Relaxed structures: P63/mmc Ti2AlC(0001) on F-43m AlAs(111)A

7 cells of Ti2AlC(0001) on 4 of AlAs(111)A, with [1-540] along [10-1]; the film is strained by −0.8% and −0.8% in the plane and +0.5% along its normal. The learned potential PET-MAD placed the film on the substrate, for up to three pairs of terminations. DFT then relaxed up to 6 Å on each side of the interface, with the rest of the substrate held and the rest of the film rigid, and the same atoms of each slab alone.

The interface (42 Al, 28 As, 14 C and 28 Ti atoms), relaxed in r2SCAN+rVV10:
112
Lattice="8.0146 0 0 4.0073 6.9409 0 0 0 48" pbc="T T F"
Al 8.012 4.636 6.864
As 4.006 2.316 7.628
As 8.014 2.434 7.861
As 6.105 5.73 7.864
As 9.919 5.732 7.862
Al 8.009 0.007 8.364
Al 2.153 3.388 8.747
Al 5.858 3.384 8.747
Al 4.006 0.179 8.75
As 0 0 10.942
As 4.008 0.005 11.175
As 2.009 3.467 11.172
As 6.006 3.466 11.173
Al 2.004 1.157 11.922
Al 6.011 1.157 11.922
Al 4.007 4.627 11.922
Al 8.015 4.627 11.922
As 2.004 1.157 14.376
As 6.011 1.157 14.376
As 4.007 4.627 14.376
As 8.015 4.627 14.376
Al 4.007 2.314 15.194
Al 8.015 2.314 15.194
Al 6.011 5.784 15.194
Al 10.018 5.784 15.194
As 4.007 2.314 17.648
As 8.015 2.314 17.648
As 6.011 5.784 17.648
As 10.018 5.784 17.648
Al 0 0 18.466
Al 4.007 0 18.466
Al 2.004 3.47 18.466
Al 6.011 3.47 18.466
As 0 0 20.92
As 4.007 0 20.92
As 2.004 3.47 20.92
As 6.011 3.47 20.92
Al 2.004 1.157 21.738
Al 6.011 1.157 21.738
Al 4.007 4.627 21.738
Al 8.015 4.627 21.738
As 2.023 1.182 24.181
As 5.996 1.202 24.173
As 4.005 4.62 24.182
As 8.013 4.65 24.248
Al 8.02 2.307 25.004
Al 5.977 5.819 25.017
Al 10.049 5.84 24.968
Al 4.009 2.33 25.088
As 8.376 1.909 27.394
As 5.459 5.727 27.42
As 10.202 6.295 27.373
As 3.984 2.293 27.644
Al 6.436 3.424 27.623
Al 9.85 3.888 27.684
Al 7.769 6.561 27.656
Ti 4.036 6.906 29.689
Ti 2.902 0.976 29.827
Ti 5.708 1.981 29.828
Ti 8.533 2.988 29.814
Ti 3.449 3.903 29.837
Ti 6.374 4.971 29.819
Ti 9.173 5.853 29.818
C 4.587 0.63 30.949
C 7.438 1.608 30.911
C 10.914 5.589 30.909
C 5.728 6.604 30.917
C 2.291 2.627 30.955
C 5.178 3.611 30.954
C 8.026 4.605 31.015
Ti 6.314 0.294 32.082
Ti 1.138 1.297 32.083
Ti 4.015 2.285 32.127
Ti 6.876 3.261 32.12
Ti 9.756 4.274 32.123
Ti 4.597 5.274 32.085
Ti 7.441 6.271 32.122
Al 2.883 0.961 34.379
Al 5.745 1.952 34.379
Al 8.608 2.944 34.379
Al 3.456 3.935 34.379
Al 6.318 4.927 34.379
Al 9.18 5.918 34.379
Al 4.028 6.91 34.379
Ti 6.318 0.297 36.633
Ti 1.166 1.289 36.633
Ti 4.029 2.28 36.633
Ti 6.891 3.272 36.633
Ti 9.753 4.263 36.633
Ti 4.601 5.255 36.633
Ti 7.463 6.246 36.633
C 4.601 0.627 37.785
C 7.463 1.618 37.785
C 2.311 2.61 37.785
C 5.174 3.601 37.785
C 8.036 4.593 37.785
C 10.898 5.585 37.785
C 5.746 6.576 37.785
Ti 2.884 0.957 38.953
Ti 5.746 1.949 38.953
Ti 8.608 2.941 38.953
Ti 3.456 3.932 38.953
Ti 6.318 4.924 38.953
Ti 9.181 5.915 38.953
Ti 4.029 6.907 38.953
Al 6.325 0.295 41.195
Al 1.173 1.287 41.195
Al 4.035 2.278 41.195
Al 6.897 3.27 41.195
Al 9.76 4.261 41.195
Al 4.607 5.253 41.195
Al 7.47 6.245 41.195

The strained slab of P63/mmc Ti2AlC(0001) alone (14 Al, 14 C and 28 Ti atoms), relaxed in r2SCAN+rVV10:
56
Lattice="8.0146 0 0 4.0073 6.9409 0 0 0 25.6" pbc="T T F"
Ti 8.008 0.009 7.098
Ti 2.856 1.001 7.098
Ti 5.718 1.992 7.098
Ti 8.581 2.984 7.098
Ti 3.428 3.975 7.098
Ti 6.291 4.967 7.098
Ti 9.153 5.959 7.098
C 4.576 0.668 8.228
C 7.438 1.66 8.228
C 2.286 2.651 8.228
C 5.148 3.643 8.228
C 8.011 4.634 8.228
C 10.873 5.626 8.228
C 5.721 6.617 8.228
Ti 6.295 0.338 9.403
Ti 1.143 1.329 9.403
Ti 4.005 2.321 9.403
Ti 6.868 3.312 9.403
Ti 9.73 4.304 9.403
Ti 4.578 5.295 9.403
Ti 7.44 6.287 9.403
Al 2.869 0.99 11.682
Al 5.731 1.982 11.682
Al 8.593 2.973 11.682
Al 3.441 3.965 11.682
Al 6.303 4.956 11.682
Al 9.166 5.948 11.682
Al 4.013 6.939 11.682
Ti 6.304 0.326 13.936
Ti 1.152 1.318 13.936
Ti 4.014 2.309 13.936
Ti 6.876 3.301 13.936
Ti 9.739 4.293 13.936
Ti 4.586 5.284 13.936
Ti 7.449 6.276 13.936
C 4.586 0.656 15.088
C 7.449 1.648 15.088
C 2.296 2.639 15.088
C 5.159 3.631 15.088
C 8.021 4.622 15.088
C 10.884 5.614 15.088
C 5.731 6.605 15.088
Ti 2.869 0.987 16.256
Ti 5.731 1.978 16.256
Ti 8.594 2.97 16.256
Ti 3.442 3.961 16.256
Ti 6.304 4.953 16.256
Ti 9.166 5.944 16.256
Ti 4.014 6.936 16.256
Al 6.31 0.325 18.498
Al 1.158 1.316 18.498
Al 4.02 2.308 18.498
Al 6.883 3.299 18.498
Al 9.745 4.291 18.498
Al 4.593 5.282 18.498
Al 7.455 6.274 18.498

The interface (42 Al, 28 As, 14 C and 28 Ti atoms), relaxed in r2SCAN+rVV10:
112
Lattice="8.0146 0 0 4.0073 6.9409 0 0 0 48" pbc="T T F"
As 4.052 2.343 6.582
As 7.966 2.342 6.583
As 6.01 5.733 6.582
Al 6.008 3.475 7.631
Al 0.438 0.255 7.66
Al 3.571 0.254 7.66
Al 2.001 2.975 7.657
As 6.01 3.473 10.093
As 10.016 3.497 10.063
As 8.032 6.933 10.066
As 12.004 6.933 10.066
Al 2.002 1.162 10.887
Al 6.01 1.178 10.881
Al 4.021 4.622 10.882
Al 7.997 4.621 10.882
As 2.004 1.157 13.345
As 6.011 1.157 13.345
As 4.007 4.627 13.345
As 8.015 4.627 13.345
Al 4.007 2.314 14.163
Al 8.015 2.314 14.163
Al 6.011 5.784 14.163
Al 10.018 5.784 14.163
As 4.007 2.314 16.617
As 8.015 2.314 16.617
As 6.011 5.784 16.617
As 10.018 5.784 16.617
Al 0 0 17.435
Al 4.007 0 17.435
Al 2.004 3.47 17.435
Al 6.011 3.47 17.435
As 0 0 19.889
As 4.007 0 19.889
As 2.004 3.47 19.889
As 6.011 3.47 19.889
Al 2.004 1.157 20.707
Al 6.011 1.157 20.707
Al 4.007 4.627 20.707
Al 8.015 4.627 20.707
As 2.004 1.157 23.161
As 6.011 1.157 23.161
As 4.007 4.627 23.161
As 8.015 4.627 23.161
Al 8.015 2.313 23.935
Al 4.013 2.296 23.979
Al 6.028 5.796 23.984
Al 10.005 5.791 23.98
As 4.032 2.25 26.43
As 8.014 2.302 26.38
As 6.088 5.807 26.438
As 10.002 5.8 26.435
Al 4.041 -0.001 27.446
Al 0.061 0.066 27.397
Al 6.077 3.428 27.39
Al 9.956 3.423 27.376
As 3.977 4.599 28.435
Ti 7.993 2.324 29.96
Ti 2.264 0.339 30.054
Ti 5.115 1.351 30.06
Ti 8.574 5.307 30.061
Ti 2.8 3.338 30.167
Ti 5.708 4.264 30.15
Ti 11.467 6.309 30.152
C 3.986 0.016 31.227
C 6.83 1.042 31.195
C 1.669 1.962 31.211
C 7.464 3.977 31.207
C 4.558 2.977 31.273
C 10.271 4.983 31.266
C 5.149 5.967 31.258
Ti 0.538 0.689 32.385
Ti 3.404 1.651 32.39
Ti 6.3 2.661 32.39
Ti 9.128 3.63 32.393
Ti 3.99 4.645 32.435
Ti 6.868 5.632 32.391
Ti 9.708 6.639 32.386
Al 2.278 0.336 34.675
Al 5.14 1.327 34.675
Al 8.002 2.319 34.675
Al 2.85 3.31 34.675
Al 5.713 4.302 34.675
Al 8.575 5.293 34.675
Al 11.437 6.285 34.675
Ti 0.561 0.664 36.929
Ti 3.423 1.655 36.929
Ti 6.285 2.647 36.929
Ti 9.148 3.638 36.929
Ti 3.996 4.63 36.929
Ti 6.858 5.622 36.929
Ti 9.72 6.613 36.929
C 3.996 0.002 38.081
C 6.858 0.993 38.081
C 1.706 1.985 38.081
C 4.568 2.977 38.081
C 7.43 3.968 38.081
C 10.293 4.96 38.081
C 5.141 5.951 38.081
Ti 2.278 0.333 39.249
Ti 5.141 1.324 39.249
Ti 8.003 2.316 39.249
Ti 2.851 3.307 39.249
Ti 5.713 4.299 39.249
Ti 8.575 5.29 39.249
Ti 11.438 6.282 39.249
Al 0.567 0.662 41.491
Al 3.43 1.653 41.491
Al 6.292 2.645 41.491
Al 9.154 3.637 41.491
Al 4.002 4.628 41.491
Al 6.864 5.62 41.491
Al 9.727 6.611 41.491

The interface (42 Al, 28 As, 14 C and 28 Ti atoms), relaxed in r2SCAN+rVV10:
112
Lattice="8.0146 0 0 4.0073 6.9409 0 0 0 48" pbc="T T F"
As 4.052 2.343 6.597
As 7.966 2.342 6.598
As 6.01 5.733 6.597
Al 6.008 3.475 7.646
Al 0.438 0.255 7.675
Al 3.571 0.254 7.675
Al 2.001 2.975 7.672
As 6.01 3.473 10.108
As 10.016 3.497 10.077
As 8.032 6.933 10.081
As 12.004 6.933 10.081
Al 2.002 1.162 10.902
Al 6.01 1.178 10.896
Al 4.021 4.622 10.897
Al 7.997 4.621 10.897
As 2.004 1.157 13.36
As 6.011 1.157 13.36
As 4.007 4.627 13.36
As 8.015 4.627 13.36
Al 4.007 2.314 14.178
Al 8.015 2.314 14.178
Al 6.011 5.784 14.178
Al 10.018 5.784 14.178
As 4.007 2.314 16.631
As 8.015 2.314 16.631
As 6.011 5.784 16.631
As 10.018 5.784 16.631
Al 0 0 17.45
Al 4.007 0 17.45
Al 2.004 3.47 17.45
Al 6.011 3.47 17.45
As 0 0 19.904
As 4.007 0 19.904
As 2.004 3.47 19.904
As 6.011 3.47 19.904
Al 2.004 1.157 20.721
Al 6.011 1.157 20.721
Al 4.007 4.627 20.721
Al 8.015 4.627 20.721
As 2.004 1.157 23.175
As 6.011 1.157 23.175
As 4.007 4.627 23.175
As 8.015 4.627 23.175
Al 4.009 2.314 24.047
Al 8.015 2.34 23.961
Al 6.034 5.772 23.966
Al 9.998 5.771 23.961
As 8.012 2.399 26.391
As 6.089 5.745 26.402
As 9.946 5.733 26.392
As 4.011 2.315 26.561
Al 0.002 0 26.757
Al 10.014 3.472 27.441
Al 8.02 6.935 27.437
Al 6.022 3.472 27.451
As 8.002 0.045 29.123
Al 2.116 0.39 30.149
Al 6.623 1.705 30.13
Al 4.013 2.372 30.086
Al 9.153 3.301 30.079
Al 6.25 4.362 30.086
Al 3.291 4.95 30.149
Al 8.627 6.33 30.073
Ti 8.01 0.039 32.246
Ti 5.144 1.044 32.348
Ti 2.298 2.017 32.36
Ti 7.439 3.019 32.358
Ti 4.576 3.998 32.357
Ti 9.721 4.997 32.364
Ti 6.873 5.968 32.359
C 3.432 0.694 33.515
C 8.583 1.675 33.479
C 5.727 2.682 33.519
C 2.857 3.676 33.519
C 8.015 4.662 33.522
C 5.138 5.666 33.483
C 10.314 6.657 33.482
Ti 1.706 0.365 34.649
Ti 3.435 5.338 34.649
Ti 6.876 1.354 34.652
Ti 4.007 2.352 34.665
Ti 9.156 3.336 34.659
Ti 6.29 4.341 34.662
Ti 8.591 6.325 34.657
Al 8.005 0.036 36.939
Al 5.143 1.027 36.939
Al 2.28 2.019 36.939
Al 7.433 3.01 36.939
Al 4.57 4.002 36.939
Al 9.722 4.993 36.939
Al 6.86 5.985 36.939
Ti 1.708 0.367 39.202
Ti 6.86 1.359 39.202
Ti 3.998 2.35 39.202
Ti 9.15 3.342 39.202
Ti 6.287 4.333 39.202
Ti 3.425 5.325 39.202
Ti 8.577 6.317 39.202
C 3.425 0.698 40.356
C 8.577 1.69 40.356
C 5.715 2.681 40.356
C 2.852 3.673 40.356
C 8.005 4.665 40.356
C 5.142 5.656 40.356
C 10.294 6.648 40.356
Ti 8.003 0.037 41.519
Ti 5.14 1.028 41.519
Ti 2.278 2.02 41.519
Ti 7.43 3.012 41.519
Ti 4.568 4.003 41.519
Ti 9.72 4.995 41.519
Ti 6.858 5.986 41.519

The strained slab of P63/mmc Ti2AlC(0001) alone (14 Al, 14 C and 28 Ti atoms), relaxed in r2SCAN+rVV10:
56
Lattice="8.0146 0 0 4.0073 6.9409 0 0 0 25.6" pbc="T T F"
Al 1.712 0.359 7.097
Al 6.865 1.35 7.097
Al 4.002 2.342 7.097
Al 9.154 3.334 7.097
Al 6.292 4.325 7.098
Al 3.43 5.317 7.097
Al 8.582 6.308 7.097
Ti 8.01 0.036 9.327
Ti 5.148 1.028 9.327
Ti 2.285 2.019 9.327
Ti 7.438 3.011 9.327
Ti 4.575 4.003 9.327
Ti 9.728 4.994 9.327
Ti 6.865 5.986 9.327
C 3.428 0.695 10.494
C 8.58 1.687 10.494
C 5.718 2.679 10.494
C 2.855 3.67 10.494
C 8.008 4.662 10.494
C 5.145 5.653 10.494
C 10.297 6.645 10.494
Ti 1.708 0.365 11.639
Ti 6.86 1.356 11.639
Ti 3.998 2.348 11.639
Ti 9.15 3.339 11.639
Ti 6.288 4.331 11.639
Ti 3.426 5.322 11.639
Ti 8.578 6.314 11.639
Al 8.004 0.034 13.919
Al 5.141 1.025 13.919
Al 2.279 2.017 13.919
Al 7.431 3.009 13.919
Al 4.569 4 13.919
Al 9.721 4.992 13.919
Al 6.859 5.983 13.919
Ti 1.706 0.365 16.183
Ti 6.859 1.357 16.183
Ti 3.996 2.349 16.183
Ti 9.149 3.34 16.183
Ti 6.286 4.332 16.183
Ti 3.424 5.323 16.183
Ti 8.576 6.315 16.183
C 3.423 0.697 17.337
C 8.576 1.688 17.337
C 5.713 2.68 17.337
C 2.851 3.671 17.337
C 8.003 4.663 17.337
C 5.141 5.654 17.337
C 10.293 6.646 17.337
Ti 8.001 0.035 18.499
Ti 5.139 1.027 18.499
Ti 2.276 2.018 18.499
Ti 7.429 3.01 18.499
Ti 4.566 4.001 18.499
Ti 9.719 4.993 18.499
Ti 6.856 5.984 18.499
